Relaxed structures from a DFT study of RuH2(PF3)2 adsorbed on Ru/Si-terminated CsCl-type RuSi(110)

They can include metastable forms and reference structures, such as a clean host or a free molecule. Learned potentials proposed many of the starting structures, and made any amorphous part.

A slab (F6H2P2Ru33Si32), relaxed in rev-vdW-DF2 with the first 32 atoms held:
75
Lattice="10.1525 0 0 -3.3842 9.5719 0 0 0 25" pbc="T T F"
Ru 0.846 1.196 6
Si 3.384 1.196 6
Ru 5.922 1.196 6
Si 8.46 1.196 6
Si 0 3.59 6
Ru 2.538 3.59 6
Si 5.076 3.59 6
Ru 7.614 3.59 6
Ru -0.846 5.982 6
Si 1.692 5.982 6
Ru 4.23 5.982 6
Si 6.768 5.982 6
Si -1.692 8.375 6
Ru 0.846 8.375 6
Si 3.384 8.375 6
Ru 5.922 8.375 6
Si 0 0 8.072
Ru 2.538 0 8.072
Si 5.076 0 8.072
Ru 7.614 0 8.072
Ru -0.846 2.393 8.072
Si 1.692 2.393 8.072
Ru 4.23 2.393 8.072
Si 6.768 2.393 8.072
Si -1.692 4.786 8.072
Ru 0.846 4.786 8.072
Si 3.384 4.786 8.072
Ru 5.922 4.786 8.072
Ru -2.538 7.179 8.072
Si 0 7.179 8.072
Ru 2.538 7.179 8.072
Si 5.076 7.179 8.072
Ru 0.843 1.199 10.09
Ru 5.927 1.203 10.102
Ru 2.538 3.59 10.086
Ru 7.614 3.59 10.128
Ru -0.851 5.976 10.102
Ru 4.234 5.98 10.09
Ru 0.846 8.376 10.091
Ru 5.922 8.376 10.086
Si 3.38 1.193 10.178
Si 8.468 1.189 10.198
Si 0.009 3.584 10.198
Si 5.066 3.594 10.198
Si 1.696 5.986 10.178
Si 6.76 5.99 10.198
Si -1.69 8.38 10.178
Si 3.382 8.37 10.178
Ru 4.199 2.38 12.124
Ru 0.877 4.799 12.124
Ru -2.537 7.212 12.124
Ru 2.53 7.184 12.127
Ru 4.229 9.538 12.124
Ru -0.838 9.566 12.127
Si 6.71 2.311 12.233
Ru -0.796 2.357 12.17
Ru 5.871 4.821 12.169
Si -1.634 4.868 12.233
Si 0.01 0.023 12.251
Si 1.674 2.376 12.251
Si 3.402 4.802 12.25
Si 0.018 7.205 12.269
Si 5.066 7.156 12.25
Si 1.674 9.546 12.269
H 9.048 2.577 14.032
H 6.177 4.601 14.031
Ru 7.613 3.59 14.112
F 7.003 0.663 15.479
F 5.068 2.044 15.505
P 6.648 2.211 15.536
P -1.575 4.972 15.534
F 0.003 5.157 15.49
F -1.946 6.517 15.485
F 6.8 2.394 17.095
F 8.44 4.782 17.093

A slab (F6H2P2Ru33Si32), relaxed in rev-vdW-DF2 with the first 32 atoms held:
75
Lattice="10.1525 0 0 -3.3842 9.5719 0 0 0 25" pbc="T T F"
Ru 0.846 1.196 6
Si 3.384 1.196 6
Ru 5.922 1.196 6
Si 8.46 1.196 6
Si 0 3.59 6
Ru 2.538 3.59 6
Si 5.076 3.59 6
Ru 7.614 3.59 6
Ru -0.846 5.982 6
Si 1.692 5.982 6
Ru 4.23 5.982 6
Si 6.768 5.982 6
Si -1.692 8.375 6
Ru 0.846 8.375 6
Si 3.384 8.375 6
Ru 5.922 8.375 6
Si 0 0 8.072
Ru 2.538 0 8.072
Si 5.076 0 8.072
Ru 7.614 0 8.072
Ru -0.846 2.393 8.072
Si 1.692 2.393 8.072
Ru 4.23 2.393 8.072
Si 6.768 2.393 8.072
Si -1.692 4.786 8.072
Ru 0.846 4.786 8.072
Si 3.384 4.786 8.072
Ru 5.922 4.786 8.072
Ru -2.538 7.179 8.072
Si 0 7.179 8.072
Ru 2.538 7.179 8.072
Si 5.076 7.179 8.072
Ru 0.842 1.199 10.09
Ru 5.928 1.202 10.102
Ru 2.538 3.589 10.085
Ru 7.615 3.59 10.128
Ru -0.852 5.977 10.102
Ru 4.234 5.98 10.09
Ru 0.846 8.376 10.091
Ru 5.922 8.375 10.086
Si 3.38 1.192 10.178
Si 8.468 1.189 10.199
Si 0.01 3.585 10.197
Si 5.067 3.594 10.196
Si 1.696 5.987 10.177
Si 6.761 5.989 10.199
Si -1.691 8.38 10.179
Si 3.383 8.371 10.179
Ru 4.199 2.377 12.122
Ru 0.876 4.802 12.122
Ru -2.539 7.213 12.125
Ru 2.531 7.184 12.126
Ru 4.231 9.538 12.125
Ru -0.839 9.566 12.126
Si 6.707 2.311 12.233
Ru -0.794 2.362 12.169
Si 1.675 2.377 12.249
Si 3.401 4.801 12.249
Ru 5.871 4.817 12.169
Si -1.631 4.868 12.234
Si 0.01 0.025 12.251
Si 0.019 7.205 12.271
Si 5.067 7.154 12.251
Si 1.673 9.545 12.27
H 9.072 2.608 14.031
H 6.157 4.57 14.031
Ru 7.615 3.589 14.112
F 7.118 0.616 15.406
F -2.03 6.561 15.407
P 6.733 2.154 15.534
P -1.658 5.02 15.539
F 5.158 1.952 15.574
F -0.083 5.211 15.593
F 6.96 2.287 17.088
F 8.252 4.891 17.091
